Relaxed surfaces of MnSc2Se2S2 (Cm)

Miller indices refer to the conventional cell with roughly a = 13.9 Å, b = 3.8 Å, c = 6.6 Å, beta = 117.7°. A slab's termination, or an adsorbate's site, needn't be the most stable one. Unless it was free, the lattice is the bulk crystal's, which may come from another functional.

A (010) slab (4 Mn, 8 S, 8 Sc and 8 Se atoms), relaxed in r2SCAN with the first 14 atoms held:
28
Lattice="6.545 0 0 0.1191 12.3001 0 0 0 20.5355" pbc="T T F"
S 5.769 1.638 9.328
Sc 3.468 2.84 9.328
S 1.448 4.51 9.328
Mn 3.349 6.146 9.328
Se 5.659 7.542 9.328
Sc 3.676 9.369 9.328
Se 1.325 10.685 9.328
Se 2.327 1.392 11.207
Sc 0.344 3.218 11.207
Se 4.538 4.535 11.207
S 2.556 7.788 11.207
Sc 0.255 8.99 11.207
S 4.78 10.66 11.207
Mn 0.136 12.296 11.207
Se 1.904 1.506 7.032
S 5.058 10.567 7.296
Se 4.456 4.438 7.468
Sc 0.176 3.254 7.702
S 2.523 7.816 7.67
Sc 0.352 8.967 7.669
Mn 0.135 12.276 7.698
Mn 3.347 6.125 12.837
Sc 3.508 9.404 12.834
S 5.736 1.666 12.865
Sc 3.565 2.817 12.866
Se 1.244 10.588 13.067
S 1.726 4.417 13.239
Se 5.237 7.656 13.502

A (010) slab with CO added as an adsorbate (1 C, 4 Mn, 1 O, 8 S, 8 Sc and 8 Se atoms, net moment 10 μB), relaxed in r2SCAN with the first 14 atoms held:
30
Lattice="6.545 0 0 0.1191 12.3001 0 0 0 20.5355" pbc="T T F"
Se 1.904 1.506 5.782
S 5.058 10.567 6.046
Se 4.456 4.438 6.218
S 2.523 7.816 6.42
Sc 0.352 8.967 6.419
Mn 0.135 12.276 6.448
Sc 0.176 3.254 6.452
S 5.769 1.638 8.078
Sc 3.468 2.84 8.078
S 1.448 4.51 8.078
Mn 3.349 6.146 8.078
Se 5.659 7.542 8.078
Sc 3.676 9.369 8.078
Se 1.325 10.685 8.078
Se 4.709 4.551 9.895
S 2.401 7.792 9.94
Se 2.401 1.353 10.003
S 4.756 10.705 9.975
Sc 0.515 3.271 10.212
Sc 0.1 8.934 10.213
Mn 0.179 12.287 10.233
Mn 3.396 6.142 11.391
Sc 3.708 2.853 11.579
Sc 3.432 9.449 11.578
S 5.849 1.719 11.812
Se 1.167 10.587 11.996
S 1.869 4.428 12.079
Se 5.22 7.679 12.227
C 4.278 10.636 13.513
O 4.651 11.147 14.442

A (010) slab with CO added as an adsorbate (1 C, 4 Mn, 1 O, 8 S, 8 Sc and 8 Se atoms, net moment 10 μB), relaxed in r2SCAN with the first 14 atoms held:
30
Lattice="6.545 0 0 0.1191 12.3001 0 0 0 20.5355" pbc="T T F"
Se 1.904 1.506 5.782
S 5.058 10.567 6.046
Se 4.456 4.438 6.218
S 2.523 7.816 6.42
Sc 0.352 8.967 6.419
Mn 0.135 12.276 6.448
Sc 0.176 3.254 6.452
S 5.769 1.638 8.078
Sc 3.468 2.84 8.078
S 1.448 4.51 8.078
Mn 3.349 6.146 8.078
Se 5.659 7.542 8.078
Sc 3.676 9.369 8.078
Se 1.325 10.685 8.078
Se 4.684 4.519 9.897
S 2.365 7.742 9.929
Se 2.402 1.28 9.972
S 4.726 10.637 10.046
Sc 0.422 3.138 10.076
Sc 6.631 9.017 10.137
Mn 3.343 6.089 11.39
Sc 3.64 2.859 11.582
Sc 3.459 9.275 11.551
Mn 0.896 0.231 11.694
S 5.794 1.83 12.029
S 1.793 4.368 12.016
Se 5.222 7.573 12.192
Se 1.203 10.219 12.4
C 1.936 1.004 13.602
O 1.994 1.079 14.726

A (010) slab (4 Mn, 8 S, 8 Sc and 8 Se atoms), relaxed in r2SCAN with the first 14 atoms held:
28
Lattice="6.545 0 0 0.1191 12.3001 0 0 0 20.5355" pbc="T T F"
Se 1.904 1.506 5.782
S 5.058 10.567 6.046
Se 4.456 4.438 6.218
S 2.523 7.816 6.42
Sc 0.352 8.967 6.419
Mn 0.135 12.276 6.448
Sc 0.176 3.254 6.452
S 5.769 1.638 8.078
Sc 3.468 2.84 8.078
S 1.448 4.51 8.078
Mn 3.349 6.146 8.078
Se 5.659 7.542 8.078
Sc 3.676 9.369 8.078
Se 1.325 10.685 8.078
Se 4.699 4.557 9.914
Se 2.397 1.354 9.999
S 2.39 7.786 9.955
S 4.744 10.7 9.987
Sc 0.507 3.267 10.211
Sc 6.619 8.937 10.232
Mn 0.18 12.279 10.25
Mn 3.392 6.138 11.46
Sc 3.391 9.417 11.545
Sc 3.704 2.84 11.587
S 5.85 1.717 11.81
Se 1.172 10.58 12.006
S 1.861 4.416 12.09
Se 5.184 7.723 12.276

A (010) slab (4 Mn, 8 S, 8 Sc and 8 Se atoms), relaxed in RPBE with the first 14 atoms held:
28
Lattice="6.6336 0 0 0.0306 12.4616 0 0 0 20.6002" pbc="T T F"
S 5.832 1.662 9.35
Sc 3.494 2.887 9.35
S 1.453 4.556 9.35
Mn 3.339 6.226 9.35
Se 5.661 7.65 9.35
Sc 3.665 9.482 9.35
Se 1.27 10.826 9.35
Se 2.329 1.419 11.25
Sc 0.333 3.251 11.25
Se 4.571 4.595 11.25
S 2.531 7.893 11.25
Sc 0.192 9.118 11.25
S 4.785 10.787 11.25
Mn 0.037 12.457 11.25
Se 1.802 1.526 6.896
S 5.083 10.682 7.26
Se 4.47 4.478 7.461
Sc 0.138 3.288 7.715
S 2.497 7.914 7.69
Sc 0.3 9.091 7.684
Mn 6.658 12.433 7.693
S 5.798 1.682 12.909
Sc 3.601 2.861 12.916
Mn 3.324 6.201 12.908
Sc 3.47 9.518 12.886
Se 1.168 10.708 13.14
S 1.75 4.45 13.34
Se 5.134 7.755 13.705

A (010) slab with H added as an adsorbate (1 H, 4 Mn, 8 S, 8 Sc and 8 Se atoms, net moment 9 μB), relaxed in RPBE with the first 14 atoms held:
29
Lattice="6.6336 0 0 0.0306 12.4616 0 0 0 20.6002" pbc="T T F"
Se 1.802 1.526 5.646
S 5.083 10.682 6.01
Se 4.47 4.478 6.211
S 2.497 7.914 6.44
Sc 0.3 9.091 6.434
Mn 6.658 12.433 6.443
Sc 0.138 3.288 6.465
S 5.832 1.662 8.1
Sc 3.494 2.887 8.1
S 1.453 4.556 8.1
Mn 3.339 6.226 8.1
Se 5.661 7.65 8.1
Sc 3.665 9.482 8.1
Se 1.27 10.826 8.1
Se 4.773 4.622 9.945
S 2.385 7.963 10.004
S 4.753 10.848 9.979
Se 2.445 1.381 10.059
Sc 0.465 3.117 10.198
Sc 0.053 9.148 10.228
Mn 3.357 6.234 11.296
Sc 3.683 2.939 11.64
Sc 3.447 9.687 11.754
S 1.83 4.565 11.986
Mn 5.65 11.974 11.989
S 5.86 1.876 12.14
Se 5.15 7.704 12.153
Se 1.032 10.468 12.339
H 4.358 11.097 12.878

A (010) slab with H added as an adsorbate (1 H, 4 Mn, 8 S, 8 Sc and 8 Se atoms, net moment 1 μB), relaxed in RPBE with the first 14 atoms held:
29
Lattice="6.6336 0 0 0.0306 12.4616 0 0 0 20.6002" pbc="T T F"
Se 1.802 1.526 5.646
S 5.083 10.682 6.01
Se 4.47 4.478 6.211
S 2.497 7.914 6.44
Sc 0.3 9.091 6.434
Mn 6.658 12.433 6.443
Sc 0.138 3.288 6.465
S 5.832 1.662 8.1
Sc 3.494 2.887 8.1
S 1.453 4.556 8.1
Mn 3.339 6.226 8.1
Se 5.661 7.65 8.1
Sc 3.665 9.482 8.1
Se 1.27 10.826 8.1
Se 2.305 1.293 9.969
Se 4.588 4.596 10.024
S 2.438 7.86 10.035
Sc 0.152 9.134 10.141
S 4.779 10.788 10.075
Sc 0.244 3.047 10.194
Mn 2.183 5.509 10.383
Mn 0.076 12.359 10.603
Sc 3.507 2.858 11.623
Sc 3.428 9.447 11.612
S 5.65 1.597 11.912
S 1.474 4.208 12.138
Se 1.231 10.657 12.156
Se 5.384 7.746 12.339
H 6.002 8.679 13.313

A (010) slab with H added as an adsorbate (1 H, 4 Mn, 8 S, 8 Sc and 8 Se atoms, net moment 9 μB), relaxed in RPBE with the first 14 atoms held:
29
Lattice="6.6336 0 0 0.0306 12.4616 0 0 0 20.6002" pbc="T T F"
Se 1.802 1.526 5.646
S 5.083 10.682 6.01
Se 4.47 4.478 6.211
S 2.497 7.914 6.44
Sc 0.3 9.091 6.434
Mn 6.658 12.433 6.443
Sc 0.138 3.288 6.465
S 5.832 1.662 8.1
Sc 3.494 2.887 8.1
S 1.453 4.556 8.1
Mn 3.339 6.226 8.1
Se 5.661 7.65 8.1
Sc 3.665 9.482 8.1
Se 1.27 10.826 8.1
Se 2.435 1.307 10.017
Sc 0.337 3.021 10.046
Se 4.74 4.604 9.973
S 2.387 7.886 9.993
S 4.78 10.823 10.05
Sc 0.047 9.099 10.284
Mn 0.204 12.337 10.494
Mn 3.551 6.302 11.4
Sc 3.816 2.775 11.593
Sc 3.409 9.513 11.601
S 5.94 1.66 11.937
S 1.938 4.531 12.108
Se 1.174 10.637 12.196
Se 5.231 7.847 12.41
H 1.384 4.525 13.347

A (010) slab with H added as an adsorbate (1 H, 4 Mn, 8 S, 8 Sc and 8 Se atoms, net moment 9 μB), relaxed in RPBE with the first 14 atoms held:
29
Lattice="6.6336 0 0 0.0306 12.4616 0 0 0 20.6002" pbc="T T F"
Se 1.802 1.526 5.646
S 5.083 10.682 6.01
Se 4.47 4.478 6.211
S 2.497 7.914 6.44
Sc 0.3 9.091 6.434
Mn 6.658 12.433 6.443
Sc 0.138 3.288 6.465
S 5.832 1.662 8.1
Sc 3.494 2.887 8.1
S 1.453 4.556 8.1
Mn 3.339 6.226 8.1
Se 5.661 7.65 8.1
Sc 3.665 9.482 8.1
Se 1.27 10.826 8.1
Se 2.381 1.286 9.957
S 2.517 7.911 10.023
S 4.856 10.879 9.99
Sc 0.361 3.08 10.105
Se 4.642 4.498 10.079
Sc 0.277 9.277 10.3
Mn 4.674 6.95 10.42
Mn 0.149 12.338 10.562
Sc 3.666 2.706 11.649
Sc 3.598 9.533 11.602
S 5.846 1.65 11.935
S 1.699 4.264 12.228
Se 1.412 10.818 12.173
Se 5.601 8.024 12.378
H 1.04 3.473 13.112

A (010) slab (4 Mn, 8 S, 8 Sc and 8 Se atoms), relaxed in RPBE with the first 14 atoms held:
28
Lattice="6.6336 0 0 0.0306 12.4616 0 0 0 20.6002" pbc="T T F"
Se 1.802 1.526 5.646
S 5.083 10.682 6.01
Se 4.47 4.478 6.211
S 2.497 7.914 6.44
Sc 0.3 9.091 6.434
Mn 6.658 12.433 6.443
Sc 0.138 3.288 6.465
S 5.832 1.662 8.1
Sc 3.494 2.887 8.1
S 1.453 4.556 8.1
Mn 3.339 6.226 8.1
Se 5.661 7.65 8.1
Sc 3.665 9.482 8.1
Se 1.27 10.826 8.1
Se 2.409 1.355 10.039
Se 4.749 4.612 9.95
S 2.35 7.866 10.004
S 4.751 10.802 10.062
Sc 0.499 3.269 10.246
Sc 6.633 9.037 10.296
Mn 0.108 12.393 10.48
Mn 3.388 6.191 11.502
Sc 3.741 2.874 11.622
Sc 3.36 9.491 11.602
S 5.918 1.743 11.904
Se 1.118 10.657 12.142
S 1.89 4.44 12.16
Se 5.149 7.805 12.381
